Relaxed structures: P63/mmc La(0001) on Fd-3m C(111)

4 cells of La(0001) on 9 of C(111), with [2-1-10] along [10-1]; the film is strained by +0.7% and +0.7% in the plane and −0.6% along its normal. The learned potential PET-MAD placed the film on the substrate, for up to three pairs of terminations. DFT then relaxed up to 6 Å on each side of the interface, with the rest of the substrate held and the rest of the film rigid, and the same atoms of each slab alone.

The slab of Fd-3m C(111) alone (C126H9), relaxed in r2SCAN+rVV10:
135
Lattice="7.5494 0 0 -3.7747 6.5379 0 0 0 28" pbc="T T F"
H 1.26 0.726 7.02
H 3.776 0.726 7.02
H 6.293 0.726 7.02
H 0.002 2.905 7.02
H 2.518 2.905 7.02
H 5.035 2.905 7.02
H -1.257 5.085 7.02
H 1.26 5.085 7.02
H 3.776 5.085 7.02
C 1.259 0.726 8.12
C 3.775 0.726 8.12
C 6.292 0.726 8.12
C 0 2.905 8.12
C 2.517 2.905 8.12
C 5.033 2.905 8.12
C -1.258 5.085 8.12
C 1.259 5.085 8.12
C 3.775 5.085 8.12
C 0.001 1.452 8.604
C 2.517 1.452 8.604
C 5.034 1.452 8.604
C -1.258 3.631 8.604
C 1.259 3.631 8.604
C 3.775 3.631 8.604
C -2.516 5.811 8.604
C 0.001 5.811 8.604
C 2.517 5.811 8.604
C 0 1.452 10.146
C 2.517 1.452 10.146
C 5.033 1.452 10.146
C -1.258 3.632 10.146
C 1.258 3.632 10.146
C 3.775 3.632 10.146
C -2.516 5.811 10.146
C 0 5.811 10.146
C 2.517 5.811 10.146
C 0 0 10.658
C 2.517 0 10.658
C 5.033 0 10.658
C -1.258 2.179 10.658
C 1.259 2.179 10.658
C 3.775 2.179 10.658
C -2.516 4.358 10.658
C 0 4.358 10.658
C 2.517 4.358 10.658
C 0 0 12.196
C 2.517 0 12.196
C 5.033 0 12.196
C -1.258 2.179 12.196
C 1.258 2.179 12.196
C 3.775 2.179 12.196
C -2.517 4.359 12.196
C 0 4.359 12.196
C 2.516 4.359 12.196
C 1.258 0.726 12.71
C 3.775 0.726 12.71
C 6.291 0.726 12.71
C 0 2.906 12.71
C 2.516 2.906 12.71
C 5.033 2.906 12.71
C -1.258 5.085 12.71
C 1.258 5.085 12.71
C 3.775 5.085 12.71
C 1.258 0.726 14.251
C 3.775 0.726 14.251
C 6.291 0.726 14.251
C 0 2.906 14.251
C 2.516 2.906 14.251
C 5.033 2.906 14.251
C -1.258 5.085 14.251
C 1.258 5.085 14.251
C 3.775 5.085 14.251
C 0 1.453 14.764
C 2.517 1.453 14.764
C 5.033 1.453 14.764
C -1.258 3.632 14.764
C 1.258 3.632 14.764
C 3.775 3.632 14.764
C -2.517 5.811 14.764
C 0 5.811 14.764
C 2.517 5.811 14.764
C 0 1.453 16.305
C 2.517 1.453 16.305
C 5.033 1.453 16.305
C -1.258 3.632 16.305
C 1.258 3.632 16.305
C 3.775 3.632 16.305
C -2.517 5.811 16.305
C 0 5.811 16.305
C 2.517 5.811 16.305
C 0 0 16.819
C 2.517 0 16.819
C 5.033 0 16.819
C -1.258 2.179 16.819
C 1.258 2.179 16.819
C 3.775 2.179 16.819
C -2.517 4.359 16.819
C 0 4.359 16.819
C 2.516 4.359 16.819
C 5.036 -0.001 18.376
C 1.259 2.18 18.376
C 3.773 2.177 18.375
C 6.289 2.178 18.375
C -2.515 4.357 18.372
C 0.002 4.355 18.375
C 2.518 4.36 18.375
C -3.775 6.537 18.376
C -1.256 6.536 18.375
C 1.259 0.727 18.856
C 3.776 0.724 18.857
C 6.293 0.726 18.86
C -0.001 2.901 18.859
C 2.516 2.908 18.858
C 5.03 2.905 18.86
C -1.257 5.082 18.857
C 1.259 5.084 18.861
C 3.777 5.084 18.858
C 1.259 0.724 20.543
C 3.776 0.724 20.546
C 6.294 0.728 20.544
C 0.002 2.904 20.545
C 2.52 2.906 20.545
C 5.035 2.903 20.544
C -1.255 5.087 20.548
C 1.26 5.083 20.544
C 3.776 5.082 20.546
C 0.003 1.452 20.813
C 2.516 1.451 20.811
C 5.033 1.451 20.81
C -1.257 3.631 20.812
C 1.26 3.63 20.815
C 3.778 3.629 20.814
C -2.516 5.81 20.814
C 0.004 5.809 20.813
C 2.517 5.811 20.809

The strained slab of P63/mmc La(0001) alone (La16), relaxed in r2SCAN+rVV10:
16
Lattice="7.5494 0 0 -3.7747 6.5379 0 0 0 21.6" pbc="T T F"
La 0.171 2.72 6.424
La 3.946 2.72 6.424
La -1.716 5.989 6.424
La 2.058 5.989 6.424
La 0.18 0.537 9.269
La 3.954 0.537 9.269
La -1.708 3.806 9.269
La 2.067 3.806 9.269
La 0.194 2.709 12.342
La 3.969 2.709 12.342
La -1.693 5.978 12.342
La 2.082 5.978 12.342
La 2.072 1.625 15.095
La 5.847 1.625 15.095
La 0.185 4.894 15.095
La 3.959 4.894 15.095
